Relaxed structures from a DFT study of the reaction SiH2Cl2(g) → SiHCl2* + H* (dissociative adsorption) at the two atoms of one dimer (bare Ge and bare Ge) on clean Ge(001)-2×1, strained by +1.5% in its plane

They can include metastable forms and reference structures, such as a clean host or a free molecule. Learned potentials proposed many of the starting structures, and made any amorphous part.

A slab (Cl2Ge112H34Si), relaxed in r2SCAN+rVV10 with the first 64 atoms held:
149
Lattice="16.241 0 0 0 16.241 0 0 0 27.5" pbc="T T F"
H 2.03 0.848 6
H 6.09 0.848 6
H 10.151 0.848 6
H 14.211 0.848 6
H 2.03 3.212 6
H 6.09 3.212 6
H 10.151 3.212 6
H 14.211 3.212 6
H 2.03 4.908 6
H 6.09 4.908 6
H 10.151 4.908 6
H 14.211 4.908 6
H 2.03 7.272 6
H 6.09 7.272 6
H 10.151 7.272 6
H 14.211 7.272 6
H 2.03 8.969 6
H 6.09 8.969 6
H 10.151 8.969 6
H 14.211 8.969 6
H 2.03 11.333 6
H 6.09 11.333 6
H 10.151 11.333 6
H 14.211 11.333 6
H 2.03 13.029 6
H 6.09 13.029 6
H 10.151 13.029 6
H 14.211 13.029 6
H 2.03 15.393 6
H 6.09 15.393 6
H 10.151 15.393 6
H 14.211 15.393 6
Ge 2.03 2.03 6.987
Ge 6.09 2.03 6.987
Ge 10.151 2.03 6.987
Ge 14.211 2.03 6.987
Ge 2.03 6.09 6.987
Ge 6.09 6.09 6.987
Ge 10.151 6.09 6.987
Ge 14.211 6.09 6.987
Ge 2.03 10.151 6.987
Ge 6.09 10.151 6.987
Ge 10.151 10.151 6.987
Ge 14.211 10.151 6.987
Ge 2.03 14.211 6.987
Ge 6.09 14.211 6.987
Ge 10.151 14.211 6.987
Ge 14.211 14.211 6.987
Ge 0 2.03 8.387
Ge 4.06 2.03 8.387
Ge 8.12 2.03 8.387
Ge 12.181 2.03 8.387
Ge 0 6.09 8.387
Ge 4.06 6.09 8.387
Ge 8.12 6.09 8.387
Ge 12.181 6.09 8.387
Ge 0 10.151 8.387
Ge 4.06 10.151 8.387
Ge 8.12 10.151 8.387
Ge 12.181 10.151 8.387
Ge 0 14.211 8.387
Ge 4.06 14.211 8.387
Ge 8.12 14.211 8.387
Ge 12.181 14.211 8.387
Ge 4.127 0 9.78
Ge 8.109 0 9.785
Ge 12.246 0 9.778
Ge 16.229 0 9.784
Ge 4.073 4.06 9.785
Ge 8.057 4.061 9.781
Ge 12.193 4.057 9.779
Ge 16.176 4.06 9.778
Ge 4.123 8.12 9.779
Ge 8.106 8.121 9.783
Ge 12.243 8.12 9.776
Ge 16.226 8.121 9.783
Ge 4.073 12.18 9.785
Ge 8.057 12.18 9.781
Ge 12.194 12.183 9.779
Ge 16.176 12.181 9.778
Ge 2.069 0 11.081
Ge 10.189 0 11.082
Ge 1.992 4.061 11.081
Ge 10.119 4.054 11.078
Ge 2.065 8.121 11.081
Ge 10.186 8.12 11.078
Ge 1.993 12.179 11.081
Ge 10.12 12.184 11.078
Ge 6.12 0 11.28
Ge 14.24 0 11.276
Ge 6.061 4.061 11.28
Ge 14.179 4.057 11.272
Ge 6.117 8.121 11.277
Ge 14.236 8.12 11.273
Ge 6.061 12.18 11.281
Ge 14.179 12.184 11.271
Ge 10.152 6.083 12.439
Ge 10.152 10.157 12.442
Ge 2.03 2.031 12.454
Ge 10.152 2.028 12.457
Ge 2.025 6.092 12.453
Ge 2.026 10.149 12.456
Ge 2.031 14.21 12.452
Ge 10.152 14.212 12.454
Ge 6.091 2.031 12.729
Ge 14.21 2.029 12.724
Ge 6.087 6.094 12.731
Ge 14.198 6.086 12.717
Ge 6.088 10.148 12.73
Ge 14.198 10.155 12.715
Ge 6.092 14.21 12.731
Ge 14.21 14.211 12.725
Ge 3.964 1.908 14.045
Ge 12.086 1.906 14.044
Ge 0.094 2.152 14.04
Ge 8.217 2.157 14.046
Ge 0.079 5.956 14.03
Ge 8.237 5.96 14.014
Ge 3.953 6.214 14.047
Ge 12.077 6.218 14.036
Ge 3.956 10.029 14.049
Ge 12.078 10.026 14.037
Ge 0.078 10.284 14.031
Ge 8.236 10.282 14.015
Ge 0.097 14.086 14.039
Ge 8.22 14.084 14.045
Ge 3.963 14.336 14.044
Ge 12.085 14.338 14.043
Ge 0.994 -0.001 14.812
Ge 9.117 0.001 14.817
Ge 3.061 4.059 14.819
Ge 11.182 4.061 14.805
Ge 0.943 8.119 14.791
Ge 9.132 8.122 14.847
Ge 3.061 12.184 14.819
Ge 11.184 12.182 14.806
H 6.122 8.115 15.516
Ge 3.395 0.001 15.629
Ge 11.521 0.002 15.629
Ge 0.655 4.06 15.627
Ge 8.787 4.07 15.624
Ge 3.329 8.121 15.615
Ge 0.656 12.18 15.625
Ge 8.787 12.171 15.625
Ge 11.559 8.122 15.652
H 8.237 8.121 16.762
Si 6.726 8.123 16.855
Cl 6.221 9.82 17.847
Cl 6.22 6.437 17.867

A slab (Cl2Ge112H34Si), relaxed in r2SCAN+rVV10 with the first 64 atoms held:
149
Lattice="16.241 0 0 0 16.241 0 0 0 27.5" pbc="T T F"
H 2.03 0.848 6
H 6.09 0.848 6
H 10.151 0.848 6
H 14.211 0.848 6
H 2.03 3.212 6
H 6.09 3.212 6
H 10.151 3.212 6
H 14.211 3.212 6
H 2.03 4.908 6
H 6.09 4.908 6
H 10.151 4.908 6
H 14.211 4.908 6
H 2.03 7.272 6
H 6.09 7.272 6
H 10.151 7.272 6
H 14.211 7.272 6
H 2.03 8.969 6
H 6.09 8.969 6
H 10.151 8.969 6
H 14.211 8.969 6
H 2.03 11.333 6
H 6.09 11.333 6
H 10.151 11.333 6
H 14.211 11.333 6
H 2.03 13.029 6
H 6.09 13.029 6
H 10.151 13.029 6
H 14.211 13.029 6
H 2.03 15.393 6
H 6.09 15.393 6
H 10.151 15.393 6
H 14.211 15.393 6
Ge 2.03 2.03 6.987
Ge 6.09 2.03 6.987
Ge 10.151 2.03 6.987
Ge 14.211 2.03 6.987
Ge 2.03 6.09 6.987
Ge 6.09 6.09 6.987
Ge 10.151 6.09 6.987
Ge 14.211 6.09 6.987
Ge 2.03 10.151 6.987
Ge 6.09 10.151 6.987
Ge 10.151 10.151 6.987
Ge 14.211 10.151 6.987
Ge 2.03 14.211 6.987
Ge 6.09 14.211 6.987
Ge 10.151 14.211 6.987
Ge 14.211 14.211 6.987
Ge 0 2.03 8.387
Ge 4.06 2.03 8.387
Ge 8.12 2.03 8.387
Ge 12.181 2.03 8.387
Ge 0 6.09 8.387
Ge 4.06 6.09 8.387
Ge 8.12 6.09 8.387
Ge 12.181 6.09 8.387
Ge 0 10.151 8.387
Ge 4.06 10.151 8.387
Ge 8.12 10.151 8.387
Ge 12.181 10.151 8.387
Ge 0 14.211 8.387
Ge 4.06 14.211 8.387
Ge 8.12 14.211 8.387
Ge 12.181 14.211 8.387
Ge 4.125 0 9.778
Ge 8.108 0 9.784
Ge 12.244 0 9.779
Ge 16.227 0 9.784
Ge 4.073 4.06 9.784
Ge 8.056 4.061 9.779
Ge 12.193 4.059 9.783
Ge 16.175 4.06 9.778
Ge 4.125 8.12 9.778
Ge 8.109 8.121 9.783
Ge 12.245 8.12 9.778
Ge 16.228 8.121 9.784
Ge 4.073 12.181 9.783
Ge 8.058 12.181 9.779
Ge 12.198 12.183 9.78
Ge 16.176 12.181 9.779
Ge 2.067 0.001 11.079
Ge 10.187 0.002 11.083
Ge 1.992 4.06 11.08
Ge 10.115 4.061 11.081
Ge 2.068 8.121 11.08
Ge 10.188 8.122 11.081
Ge 1.993 12.18 11.08
Ge 10.122 12.184 11.074
Ge 6.119 0.002 11.276
Ge 14.238 -0.001 11.278
Ge 6.061 4.061 11.277
Ge 14.181 4.059 11.276
Ge 6.119 8.12 11.275
Ge 14.238 8.12 11.276
Ge 6.061 12.181 11.275
Ge 14.182 12.179 11.277
Ge 10.141 6.09 12.449
Ge 10.152 10.16 12.441
Ge 2.029 14.211 12.449
Ge 2.029 2.03 12.452
Ge 10.149 2.031 12.457
Ge 2.029 6.091 12.451
Ge 2.03 10.15 12.454
Ge 10.149 14.209 12.451
Ge 6.089 2.031 12.726
Ge 14.208 2.029 12.726
Ge 6.09 6.091 12.728
Ge 14.207 6.088 12.723
Ge 14.205 10.149 12.727
Ge 6.09 10.151 12.721
Ge 6.086 14.212 12.723
Ge 14.208 14.208 12.728
Ge 3.963 1.907 14.041
Ge 12.083 1.903 14.046
Ge 0.094 2.152 14.041
Ge 8.214 2.159 14.046
Ge 0.094 5.965 14.04
Ge 8.223 5.964 14.033
Ge 3.963 6.216 14.041
Ge 12.078 6.209 14.032
Ge 3.966 10.027 14.043
Ge 12.078 10.017 14.044
Ge 0.094 10.272 14.04
Ge 8.231 10.276 14.006
Ge 0.096 14.084 14.039
Ge 8.212 14.091 14.035
Ge 3.96 14.336 14.039
Ge 12.078 14.328 14.043
Ge 9.113 0.003 14.815
Ge 3.064 4.062 14.812
Ge 11.18 4.059 14.809
Ge 0.993 8.118 14.815
Ge 3.065 12.181 14.812
Ge 11.182 12.171 14.813
Ge 0.994 16.239 14.811
Ge 9.086 8.124 14.868
Ge 3.395 0.001 15.625
Ge 0.662 4.059 15.625
Ge 8.783 4.067 15.628
Ge 3.396 8.121 15.629
Ge 11.533 8.104 15.636
Ge 0.664 12.179 15.623
Ge 8.771 12.175 15.601
Ge 11.515 16.236 15.627
Cl 7.9 8.319 17.43
H 10.173 10.091 17.478
Si 9.177 9.608 18.447
H 8.33 10.653 19.04
Cl 10.11 8.56 19.918

A slab (Cl2Ge112H34Si), relaxed in r2SCAN+rVV10 with the first 64 atoms held:
149
Lattice="16.241 0 0 0 16.241 0 0 0 27.5" pbc="T T F"
H 2.03 0.848 6
H 6.09 0.848 6
H 10.151 0.848 6
H 14.211 0.848 6
H 2.03 3.212 6
H 6.09 3.212 6
H 10.151 3.212 6
H 14.211 3.212 6
H 2.03 4.908 6
H 6.09 4.908 6
H 10.151 4.908 6
H 14.211 4.908 6
H 2.03 7.272 6
H 6.09 7.272 6
H 10.151 7.272 6
H 14.211 7.272 6
H 2.03 8.969 6
H 6.09 8.969 6
H 10.151 8.969 6
H 14.211 8.969 6
H 2.03 11.333 6
H 6.09 11.333 6
H 10.151 11.333 6
H 14.211 11.333 6
H 2.03 13.029 6
H 6.09 13.029 6
H 10.151 13.029 6
H 14.211 13.029 6
H 2.03 15.393 6
H 6.09 15.393 6
H 10.151 15.393 6
H 14.211 15.393 6
Ge 2.03 2.03 6.987
Ge 6.09 2.03 6.987
Ge 10.151 2.03 6.987
Ge 14.211 2.03 6.987
Ge 2.03 6.09 6.987
Ge 6.09 6.09 6.987
Ge 10.151 6.09 6.987
Ge 14.211 6.09 6.987
Ge 2.03 10.151 6.987
Ge 6.09 10.151 6.987
Ge 10.151 10.151 6.987
Ge 14.211 10.151 6.987
Ge 2.03 14.211 6.987
Ge 6.09 14.211 6.987
Ge 10.151 14.211 6.987
Ge 14.211 14.211 6.987
Ge 0 2.03 8.387
Ge 4.06 2.03 8.387
Ge 8.12 2.03 8.387
Ge 12.181 2.03 8.387
Ge 0 6.09 8.387
Ge 4.06 6.09 8.387
Ge 8.12 6.09 8.387
Ge 12.181 6.09 8.387
Ge 0 10.151 8.387
Ge 4.06 10.151 8.387
Ge 8.12 10.151 8.387
Ge 12.181 10.151 8.387
Ge 0 14.211 8.387
Ge 4.06 14.211 8.387
Ge 8.12 14.211 8.387
Ge 12.181 14.211 8.387
Ge 4.124 0.001 9.778
Ge 8.108 0.001 9.783
Ge 12.246 0.001 9.777
Ge 16.227 0.001 9.784
Ge 4.072 4.06 9.783
Ge 8.058 4.06 9.779
Ge 12.197 4.057 9.78
Ge 16.176 4.061 9.779
Ge 4.124 8.121 9.778
Ge 8.109 8.121 9.783
Ge 12.244 8.121 9.778
Ge 16.227 8.121 9.785
Ge 4.072 12.18 9.784
Ge 8.058 12.18 9.78
Ge 12.193 12.18 9.784
Ge 16.174 12.181 9.779
Ge 2.067 0.001 11.08
Ge 1.993 4.062 11.081
Ge 10.121 4.052 11.075
Ge 2.067 8.121 11.081
Ge 10.188 8.119 11.081
Ge 1.991 12.18 11.081
Ge 10.116 12.173 11.084
Ge 10.188 16.239 11.079
Ge 6.118 0.004 11.274
Ge 14.239 0.001 11.277
Ge 6.061 4.062 11.274
Ge 14.182 4.062 11.277
Ge 6.119 8.123 11.275
Ge 14.238 8.121 11.277
Ge 6.061 12.182 11.276
Ge 14.18 12.179 11.279
Ge 10.151 6.079 12.436
Ge 10.154 14.208 12.445
Ge 2.029 2.031 12.452
Ge 10.151 2.025 12.455
Ge 2.03 6.092 12.453
Ge 10.144 10.146 12.462
Ge 2.027 10.151 12.454
Ge 2.029 14.211 12.451
Ge 6.089 2.034 12.724
Ge 14.208 2.031 12.726
Ge 6.089 6.092 12.721
Ge 14.204 6.092 12.727
Ge 14.203 10.149 12.729
Ge 6.087 10.153 12.726
Ge 6.086 14.215 12.721
Ge 14.209 14.212 12.726
Ge 3.963 1.91 14.04
Ge 12.082 1.91 14.045
Ge 0.095 2.155 14.041
Ge 8.213 2.169 14.044
Ge 0.094 5.967 14.04
Ge 8.231 5.966 14
Ge 3.966 6.219 14.043
Ge 12.074 6.222 14.039
Ge 3.962 10.03 14.043
Ge 0.092 10.273 14.042
Ge 8.215 10.28 14.038
Ge 0.095 14.087 14.04
Ge 8.217 14.108 14.024
Ge 3.962 14.339 14.041
Ge 12.081 14.339 14.041
Ge 12.077 10.017 14.052
Ge 0.994 0 14.812
Ge 9.114 0.017 14.814
Ge 3.065 4.065 14.812
Ge 11.177 4.067 14.805
Ge 0.993 8.12 14.817
Ge 3.063 12.185 14.812
Ge 11.187 12.181 14.803
Ge 9.08 8.116 14.868
Ge 3.396 0.004 15.626
Ge 11.516 0.003 15.628
Ge 0.663 4.061 15.625
Ge 8.778 4.084 15.616
Ge 3.398 8.124 15.63
Ge 0.662 12.181 15.625
Ge 8.785 12.207 15.596
Ge 11.522 8.114 15.655
Cl 7.8 7.778 17.412
H 9.59 9.987 17.752
H 7.184 10.507 18.074
Si 8.296 9.578 18.321
Cl 8.493 9.26 20.32
